Relaxed structures from a DFT study of Al on Pt's site at the top of the slip by 1/6[11-2] on (111) in Pt (Fm-3m)

They can include metastable forms and reference structures, such as a clean host or a free molecule. Learned potentials proposed many of the starting structures, and made any amorphous part.

A guest at one site (AlPt119), relaxed in r2SCAN with the slip held:
120
Lattice="8.3613 -4.8274 0 0 9.6548 0 -0.1672 1.5126 22.8473" pbc="T T T"
Pt 5.572 -1.609 1.088
Pt 1.395 0.806 1.103
Pt 4.18 0.805 1.103
Pt 6.967 0.805 1.09
Pt 0.002 3.217 1.096
Pt 2.787 3.216 1.107
Pt 5.572 3.217 1.098
Pt 1.393 5.631 1.091
Pt 4.18 5.631 1.091
Pt 6.968 5.633 1.09
Pt 0.002 8.047 1.089
Pt 2.787 8.047 1.091
Pt 4.18 -0.802 3.377
Pt 6.972 -0.807 3.36
Pt 0.005 1.608 3.377
Pt 2.788 1.609 3.403
Pt 5.57 1.608 3.38
Pt 1.396 4.021 3.38
Pt 4.177 4.02 3.382
Pt 6.963 4.021 3.361
Pt -0.001 6.438 3.363
Pt 2.787 6.441 3.36
Pt 5.574 6.436 3.363
Pt 1.395 8.854 3.376
Pt 6.964 -2.41 5.637
Pt 5.572 0 5.643
Pt 6.971 2.418 5.64
Pt -0.006 4.83 5.639
Pt 2.786 4.824 5.647
Pt 5.579 4.828 5.641
Pt 1.394 7.236 5.637
Pt 4.179 7.234 5.638
Pt 0.002 9.657 5.641
Pt 2.789 0 5.681
Pt 1.395 2.415 5.683
Pt 4.181 2.413 5.689
Pt 5.55 -1.602 7.91
Pt 6.947 0.822 7.913
Pt -0.027 3.234 7.912
Pt 5.601 3.235 7.92
Pt 1.387 5.608 7.912
Pt 4.186 5.606 7.915
Pt 6.987 5.648 7.911
Pt 2.786 8.013 7.911
Pt 0.023 8.054 7.911
Pt 1.418 0.818 7.972
Pt 4.158 0.82 7.979
Pt 2.789 3.191 7.981
Pt 4.149 -0.776 10.204
Pt 6.955 -0.796 10.203
Pt 0.045 1.625 10.209
Al 2.771 1.603 10.243
Pt 5.533 1.622 10.22
Pt 1.402 3.981 10.209
Pt 4.169 3.977 10.224
Pt 6.987 4.034 10.204
Pt 0.004 6.435 10.198
Pt 2.788 6.42 10.205
Pt 5.573 6.44 10.198
Pt 1.432 8.882 10.207
Pt 5.386 -1.701 12.535
Pt 8.177 -1.707 12.543
Pt 1.229 0.708 12.514
Pt 4.016 0.724 12.478
Pt 6.799 0.709 12.542
Pt 2.635 3.117 12.483
Pt 8.203 3.117 12.536
Pt 1.219 5.515 12.538
Pt 4.014 5.534 12.544
Pt 6.802 5.546 12.536
Pt 2.612 7.935 12.541
Pt 5.432 3.136 12.553
Pt 8.2 -3.312 14.836
Pt 4.008 -0.898 14.833
Pt 6.796 -0.901 14.84
Pt 2.626 1.515 14.81
Pt 5.403 1.514 14.836
Pt 8.192 1.512 14.844
Pt 1.226 3.92 14.837
Pt 4.012 3.923 14.839
Pt 6.805 3.93 14.845
Pt 2.617 6.336 14.842
Pt 5.406 6.339 14.845
Pt 1.231 8.757 14.835
Pt 6.801 -2.51 17.112
Pt 2.622 -0.095 17.1
Pt 5.405 -0.098 17.106
Pt 8.191 -0.095 17.116
Pt 1.228 2.318 17.104
Pt 4.012 2.317 17.105
Pt 6.8 2.318 17.116
Pt 2.618 4.73 17.112
Pt 5.408 4.731 17.119
Pt 8.197 4.732 17.106
Pt 1.226 7.145 17.112
Pt 4.013 7.141 17.115
Pt 5.407 -1.706 19.383
Pt 8.195 -1.705 19.387
Pt 1.229 0.709 19.379
Pt 4.011 0.708 19.379
Pt 6.797 0.708 19.385
Pt 2.619 3.122 19.387
Pt 5.405 3.122 19.389
Pt 8.195 3.123 19.384
Pt 1.226 5.534 19.389
Pt 4.013 5.533 19.391
Pt 6.804 5.536 19.386
Pt 2.62 7.948 19.382
Pt 8.196 -3.315 21.661
Pt 4.013 -0.901 21.657
Pt 6.801 -0.901 21.661
Pt 2.62 1.512 21.666
Pt 5.406 1.513 21.661
Pt 8.194 1.512 21.662
Pt 1.227 3.926 21.671
Pt 4.013 3.926 21.671
Pt 6.8 3.927 21.662
Pt 2.62 6.339 21.666
Pt 5.407 6.34 21.663
Pt 1.226 8.754 21.657

A guest at one site (AlPt119), relaxed in r2SCAN with the slip held:
120
Lattice="8.3613 -4.8274 0 0 9.6548 0 -0.1672 1.5126 22.8473" pbc="T T T"
Pt 5.581 -1.612 1.085
Pt 1.394 0.804 1.122
Pt 4.178 0.803 1.101
Pt 6.968 0.805 1.09
Pt 0.004 3.216 1.102
Pt 2.784 3.215 1.102
Pt 5.568 3.215 1.085
Pt 1.394 5.638 1.086
Pt 4.18 5.633 1.091
Pt 6.971 5.63 1.102
Pt 0 8.05 1.1
Pt 2.787 8.05 1.1
Pt 4.183 -0.806 3.37
Pt 6.963 -0.802 3.369
Pt 0 1.609 3.406
Pt 2.788 1.609 3.407
Pt 5.578 1.612 3.369
Pt 1.393 4.023 3.373
Pt 4.185 4.026 3.369
Pt 6.967 4.023 3.37
Pt 0 6.432 3.368
Pt 2.786 6.432 3.368
Pt 5.571 6.439 3.369
Pt 1.394 8.849 3.405
Pt 6.941 -2.397 5.644
Pt 5.549 0.02 5.649
Pt 4.208 2.43 5.645
Pt 6.997 2.425 5.647
Pt -0.007 4.799 5.649
Pt 2.793 4.796 5.65
Pt 5.599 4.846 5.648
Pt 1.394 7.21 5.643
Pt 4.152 7.25 5.647
Pt 2.76 0.015 5.696
Pt 1.393 2.381 5.699
Pt 0.029 9.672 5.696
Pt 5.566 -1.605 7.905
Pt 4.135 0.807 7.913
Pt 6.966 0.804 7.899
Pt 0.015 3.182 7.913
Pt 2.767 3.18 7.915
Pt 5.581 3.222 7.905
Pt 1.394 5.624 7.904
Pt 4.182 5.631 7.9
Pt 7.011 5.636 7.911
Pt 0.024 8.08 7.91
Pt 2.763 8.077 7.91
Al 1.401 0.808 7.96
Pt 4.197 -0.816 10.21
Pt 6.987 -0.816 10.196
Pt 0.013 1.594 10.168
Pt 2.791 1.612 10.176
Pt 5.567 1.593 10.192
Pt 1.392 4.042 10.211
Pt 4.163 4.026 10.194
Pt 6.947 4.01 10.211
Pt 5.583 6.422 10.193
Pt -0.008 6.451 10.193
Pt 2.786 6.459 10.195
Pt 1.387 8.87 10.166
Pt 5.409 -1.705 12.541
Pt 8.195 -1.699 12.544
Pt 1.221 0.705 12.521
Pt 4.009 0.707 12.537
Pt 6.801 0.71 12.536
Pt 2.616 3.118 12.54
Pt 5.406 3.12 12.535
Pt 8.196 3.121 12.542
Pt 1.229 5.537 12.542
Pt 4.015 5.533 12.537
Pt 6.799 5.538 12.542
Pt 2.626 7.948 12.542
Pt 8.197 -3.316 14.839
Pt 4.016 -0.902 14.846
Pt 6.803 -0.902 14.844
Pt 2.616 1.511 14.838
Pt 5.403 1.511 14.838
Pt 8.194 1.515 14.842
Pt 1.227 3.929 14.85
Pt 4.01 3.924 14.84
Pt 6.797 3.925 14.842
Pt 2.621 6.342 14.843
Pt 5.41 6.339 14.841
Pt 1.227 8.756 14.837
Pt 6.802 -2.51 17.115
Pt 2.618 -0.096 17.11
Pt 5.407 -0.097 17.111
Pt 8.194 -0.095 17.117
Pt 1.226 2.318 17.116
Pt 4.012 2.317 17.113
Pt 6.799 2.316 17.109
Pt 2.621 4.732 17.116
Pt 5.407 4.73 17.111
Pt 8.194 4.731 17.11
Pt 1.226 7.145 17.111
Pt 4.016 7.143 17.112
Pt 5.407 -1.706 19.386
Pt 8.194 -1.706 19.394
Pt 1.226 0.708 19.389
Pt 4.013 0.708 19.385
Pt 6.8 0.708 19.384
Pt 2.62 3.122 19.393
Pt 5.407 3.121 19.385
Pt 8.194 3.122 19.383
Pt 1.227 5.535 19.389
Pt 4.014 5.535 19.384
Pt 6.801 5.535 19.386
Pt 2.619 7.95 19.383
Pt 8.195 -3.315 21.672
Pt 4.012 -0.901 21.66
Pt 6.802 -0.902 21.666
Pt 2.619 1.513 21.671
Pt 5.407 1.513 21.661
Pt 8.194 1.512 21.661
Pt 1.226 3.924 21.673
Pt 4.012 3.926 21.665
Pt 6.802 3.927 21.66
Pt 2.62 6.339 21.661
Pt 5.407 6.341 21.662
Pt 1.226 8.755 21.663

A guest at one site (AlPt119), relaxed in r2SCAN with the slip held:
120
Lattice="8.3613 -4.8274 0 0 9.6548 0 -0.1672 1.5126 22.8473" pbc="T T T"
Pt 5.571 -1.607 1.095
Pt 1.393 0.803 1.125
Pt 4.186 0.803 1.093
Pt 6.965 0.807 1.094
Pt 0 3.218 1.126
Pt 2.787 3.218 1.126
Pt 5.577 3.221 1.095
Pt 1.394 5.635 1.095
Pt 4.183 5.635 1.095
Pt 6.963 5.63 1.094
Pt -0.001 8.042 1.094
Pt 2.787 8.042 1.094
Pt 4.156 -0.796 3.378
Pt 6.943 -0.79 3.371
Pt 0.025 1.624 3.416
Pt 2.763 1.624 3.415
Pt 5.554 1.626 3.378
Pt 1.394 3.994 3.419
Pt 4.205 4.038 3.371
Pt 6.992 4.031 3.379
Pt -0.005 6.411 3.38
Pt 2.792 6.412 3.38
Pt 5.594 6.453 3.379
Pt 1.393 8.821 3.371
Pt 7.011 -2.414 5.641
Pt 2.766 0.037 5.64
Pt 5.574 0 5.642
Al 1.393 2.413 5.646
Pt 4.138 2.414 5.64
Pt 6.967 2.413 5.642
Pt 0.022 4.791 5.642
Pt 2.767 4.793 5.642
Pt 5.574 4.827 5.643
Pt 1.393 7.241 5.642
Pt 4.181 7.242 5.643
Pt 0.02 9.69 5.641
Pt 5.595 -1.626 7.901
Pt 1.395 0.834 7.859
Pt 4.205 0.79 7.907
Pt 6.992 0.796 7.901
Pt 0.026 3.205 7.863
Pt 2.761 3.203 7.864
Pt 5.553 3.201 7.901
Pt 4.155 5.623 7.902
Pt 6.943 5.618 7.908
Pt 1.393 5.66 7.909
Pt -0.005 8.071 7.901
Pt 2.792 8.071 7.9
Pt 4.172 -0.807 10.209
Pt 6.952 -0.799 10.209
Pt 0.003 1.611 10.173
Pt 2.786 1.612 10.174
Pt 5.572 1.612 10.209
Pt 1.395 4.022 10.177
Pt 4.199 4.033 10.21
Pt 6.976 4.022 10.208
Pt -0.005 6.431 10.211
Pt 2.788 6.433 10.211
Pt 5.577 6.442 10.209
Pt 1.39 8.835 10.208
Pt 5.404 -1.703 12.549
Pt 8.194 -1.707 12.531
Pt 1.227 0.709 12.529
Pt 4.01 0.712 12.537
Pt 2.62 3.12 12.528
Pt 5.408 3.125 12.549
Pt 8.195 3.12 12.549
Pt 1.227 5.529 12.543
Pt 6.804 5.539 12.541
Pt 6.798 0.709 12.553
Pt 4.015 5.534 12.552
Pt 2.62 7.946 12.551
Pt 8.196 -3.314 14.839
Pt 4.016 -0.9 14.845
Pt 6.806 -0.903 14.846
Pt 2.618 1.513 14.838
Pt 5.406 1.511 14.846
Pt 8.195 1.513 14.85
Pt 1.226 3.925 14.843
Pt 4.008 3.924 14.845
Pt 6.798 3.927 14.845
Pt 2.619 6.341 14.849
Pt 5.408 6.339 14.846
Pt 1.226 8.757 14.843
Pt 6.802 -2.511 17.114
Pt 2.62 -0.096 17.111
Pt 5.408 -0.097 17.113
Pt 8.195 -0.096 17.121
Pt 1.227 2.318 17.115
Pt 4.012 2.317 17.113
Pt 6.8 2.317 17.115
Pt 2.619 4.731 17.12
Pt 5.406 4.73 17.114
Pt 8.194 4.731 17.111
Pt 1.226 7.145 17.116
Pt 4.014 7.144 17.116
Pt 5.407 -1.705 19.387
Pt 8.195 -1.705 19.395
Pt 1.226 0.71 19.387
Pt 4.011 0.708 19.385
Pt 6.801 0.707 19.39
Pt 2.619 3.122 19.394
Pt 5.407 3.122 19.386
Pt 8.194 3.121 19.386
Pt 1.226 5.534 19.396
Pt 4.013 5.535 19.391
Pt 6.802 5.535 19.385
Pt 2.62 7.949 19.386
Pt 8.194 -3.311 21.67
Pt 4.013 -0.901 21.663
Pt 6.804 -0.903 21.671
Pt 2.62 1.516 21.67
Pt 5.413 1.509 21.656
Pt 8.197 1.511 21.671
Pt 1.226 3.926 21.688
Pt 4.011 3.925 21.671
Pt 6.801 3.926 21.663
Pt 2.616 6.338 21.671
Pt 5.402 6.337 21.657
Pt 1.226 8.76 21.656

A guest at one site (AlPt119), relaxed in r2SCAN with the slip held:
120
Lattice="8.3613 -4.8274 0 0 9.6548 0 -0.1672 1.5126 22.8473" pbc="T T T"
Pt 5.551 -1.601 1.103
Pt 8.337 -1.595 1.095
Pt 1.417 0.819 1.14
Pt 4.157 0.819 1.14
Pt 6.948 0.821 1.102
Pt 2.787 3.191 1.142
Pt 5.598 3.233 1.095
Pt 1.388 5.607 1.104
Pt 4.186 5.607 1.104
Pt 6.987 5.648 1.102
Pt 2.787 8.017 1.095
Pt 0.024 8.054 1.103
Pt 4.161 -0.77 3.368
Pt 6.969 -0.805 3.369
Pt 0.044 1.609 3.368
Al 2.787 1.607 3.363
Pt 5.53 1.609 3.368
Pt 1.415 3.989 3.369
Pt 4.159 3.988 3.369
Pt 6.967 4.023 3.369
Pt -0.002 6.437 3.369
Pt 2.787 6.438 3.37
Pt 5.576 6.437 3.37
Pt 1.414 8.886 3.368
Pt 6.99 -2.431 5.632
Pt 2.787 0.029 5.591
Pt 5.6 -0.015 5.639
Pt 1.42 2.398 5.592
Pt 4.154 2.399 5.592
Pt 6.946 2.397 5.631
Pt 0.026 4.819 5.633
Pt 5.548 4.819 5.633
Pt 2.787 4.856 5.64
Pt 1.388 7.267 5.632
Pt 4.186 7.268 5.632
Pt -0.026 9.64 5.639
Pt 5.579 -1.611 7.908
Pt 1.393 0.804 7.878
Pt 4.181 0.805 7.877
Pt 6.972 0.802 7.908
Pt -0.001 3.219 7.91
Pt 2.788 3.219 7.879
Pt 5.575 3.219 7.909
Pt 1.394 5.636 7.909
Pt 4.18 5.637 7.909
Pt 6.964 5.629 7.909
Pt -0.005 8.043 7.908
Pt 2.787 8.044 7.908
Pt 4.175 -0.804 10.202
Pt 6.957 -0.798 10.217
Pt 0.003 1.613 10.203
Pt 2.787 1.609 10.185
Pt 5.572 1.614 10.202
Pt 1.391 4.018 10.204
Pt 4.184 4.019 10.204
Pt 6.978 4.028 10.216
Pt 0.001 6.435 10.208
Pt 2.788 6.426 10.218
Pt 5.574 6.437 10.208
Pt 1.398 8.85 10.202
Pt 5.408 -1.705 12.545
Pt 8.196 -1.707 12.549
Pt 1.227 0.708 12.54
Pt 4.013 0.709 12.539
Pt 6.801 0.708 12.547
Pt 2.62 3.12 12.543
Pt 5.405 3.121 12.548
Pt 8.193 3.123 12.546
Pt 1.227 5.534 12.549
Pt 4.013 5.535 12.55
Pt 6.799 5.537 12.547
Pt 2.62 7.949 12.547
Pt 8.195 -3.316 14.847
Pt 4.014 -0.9 14.844
Pt 6.802 -0.902 14.847
Pt 2.62 1.512 14.848
Pt 5.406 1.512 14.846
Pt 8.194 1.513 14.845
Pt 6.799 3.926 14.846
Pt 2.619 6.341 14.849
Pt 5.407 6.34 14.846
Pt 1.227 8.755 14.844
Pt 1.228 3.926 14.852
Pt 4.012 3.926 14.852
Pt 6.8 -2.51 17.115
Pt 2.62 -0.094 17.116
Pt 5.406 -0.097 17.113
Pt 8.195 -0.097 17.118
Pt 1.227 2.318 17.123
Pt 4.013 2.318 17.123
Pt 6.801 2.317 17.114
Pt 2.62 4.729 17.123
Pt 5.406 4.73 17.118
Pt 8.196 4.731 17.114
Pt 1.226 7.144 17.114
Pt 4.014 7.144 17.114
Pt 5.406 -1.706 19.387
Pt 8.196 -1.707 19.396
Pt 1.227 0.713 19.395
Pt 4.013 0.712 19.395
Pt 6.805 0.704 19.38
Pt 2.62 3.122 19.412
Pt 5.405 3.12 19.395
Pt 8.195 3.121 19.387
Pt 1.229 5.533 19.395
Pt 4.011 5.533 19.396
Pt 6.796 5.532 19.381
Pt 2.62 7.956 19.38
Pt 8.19 -3.317 21.664
Pt 4.014 -0.905 21.664
Pt 6.798 -0.899 21.665
Pt 2.62 1.511 21.695
Pt 5.411 1.511 21.664
Pt 8.191 1.515 21.665
Pt 1.227 3.926 21.696
Pt 4.013 3.926 21.696
Pt 6.803 3.929 21.665
Pt 2.62 6.344 21.665
Pt 5.41 6.343 21.665
Pt 1.225 8.75 21.664

A guest at one site (AlPt119), relaxed in r2SCAN with the slip held:
120
Lattice="8.3613 -4.8274 0 0 9.6548 0 -0.1672 1.5126 22.8473" pbc="T T T"
Pt 5.575 -1.609 1.093
Al 1.394 0.807 1.091
Pt 4.138 0.804 1.092
Pt 6.967 0.805 1.093
Pt 0.021 3.182 1.094
Pt 2.766 3.183 1.094
Pt 5.573 3.218 1.093
Pt 1.393 5.632 1.094
Pt 4.181 5.632 1.093
Pt 7.01 5.631 1.093
Pt 0.021 8.081 1.092
Pt 2.766 8.081 1.092
Pt 0.024 1.594 3.321
Pt 2.762 1.594 3.32
Pt 1.393 8.878 3.32
Pt 4.206 -0.819 3.367
Pt 6.993 -0.813 3.36
Pt 5.554 1.593 3.359
Pt 4.156 4.015 3.359
Pt 6.943 4.008 3.367
Pt 1.394 4.052 3.367
Pt 5.595 6.42 3.359
Pt -0.006 6.462 3.359
Pt 2.793 6.463 3.359
Pt 6.966 -2.412 5.64
Pt 2.786 0 5.609
Pt 5.577 -0.002 5.639
Pt 1.394 2.414 5.61
Pt 4.182 2.415 5.64
Pt 6.963 2.411 5.639
Pt 0 4.832 5.641
Pt 2.787 4.832 5.641
Pt 5.571 4.826 5.64
Pt 1.394 7.238 5.639
Pt 4.186 7.239 5.64
Pt 0 9.654 5.609
Pt 5.568 -1.606 7.916
Pt 1.394 0.805 7.888
Pt 4.177 0.806 7.901
Pt 6.968 0.804 7.91
Pt 0 3.214 7.904
Pt 2.787 3.214 7.904
Pt 5.58 3.222 7.916
Pt 1.393 5.626 7.916
Pt 4.181 5.632 7.91
Pt 6.972 5.634 7.902
Pt 0.004 8.048 7.901
Pt 2.784 8.047 7.901
Pt 4.179 -0.804 10.206
Pt 6.967 -0.806 10.212
Pt 0 1.61 10.206
Pt 2.788 1.611 10.204
Pt 5.575 1.609 10.209
Pt 1.394 4.022 10.21
Pt 4.181 4.023 10.211
Pt 6.968 4.022 10.206
Pt 0.001 6.435 10.21
Pt 2.786 6.436 10.209
Pt 5.573 6.436 10.209
Pt 1.393 8.853 10.202
Pt 5.408 -1.705 12.547
Pt 1.226 0.706 12.549
Pt 4.014 0.708 12.543
Pt 6.801 0.709 12.548
Pt 5.406 3.122 12.547
Pt 8.194 3.123 12.544
Pt 1.226 5.535 12.55
Pt 4.013 5.536 12.548
Pt 6.8 5.536 12.546
Pt 2.62 7.95 12.543
Pt 8.195 -1.707 12.552
Pt 2.619 3.12 12.551
Pt 4.013 -0.901 14.845
Pt 6.804 -0.902 14.85
Pt 5.406 1.513 14.845
Pt 8.193 1.513 14.846
Pt 4.01 3.925 14.849
Pt 6.801 3.927 14.845
Pt 2.621 6.34 14.846
Pt 5.408 6.341 14.846
Pt 1.227 8.755 14.848
Pt 8.196 -3.315 14.854
Pt 2.619 1.512 14.853
Pt 1.226 3.925 14.855
Pt 6.803 -2.512 17.124
Pt 2.62 -0.092 17.122
Pt 5.412 -0.1 17.108
Pt 8.197 -0.098 17.124
Pt 1.226 2.318 17.14
Pt 4.011 2.315 17.123
Pt 6.801 2.317 17.115
Pt 2.617 4.729 17.123
Pt 5.402 4.727 17.108
Pt 8.194 4.735 17.123
Pt 4.013 7.144 17.115
Pt 1.226 7.151 17.108
Pt 5.404 -1.704 19.389
Pt 8.194 -1.705 19.42
Pt 1.226 0.708 19.42
Pt 4.016 0.706 19.388
Pt 6.797 0.71 19.389
Pt 2.62 3.122 19.42
Pt 5.41 3.123 19.389
Pt 8.194 3.118 19.389
Pt 1.226 5.539 19.389
Pt 4.017 5.537 19.389
Pt 6.798 5.533 19.389
Pt 2.62 7.945 19.389
Pt 3.99 -0.893 21.673
Pt 6.777 -0.886 21.666
Pt -0.143 1.526 21.711
Pt 2.596 1.526 21.711
Pt 5.388 1.529 21.672
Pt 8.189 1.487 21.673
Pt 1.226 3.898 21.712
Pt 4.037 3.941 21.665
Pt 6.824 3.934 21.673
Pt 2.625 6.315 21.673
Pt 5.426 6.357 21.673
Pt 1.226 8.725 21.665
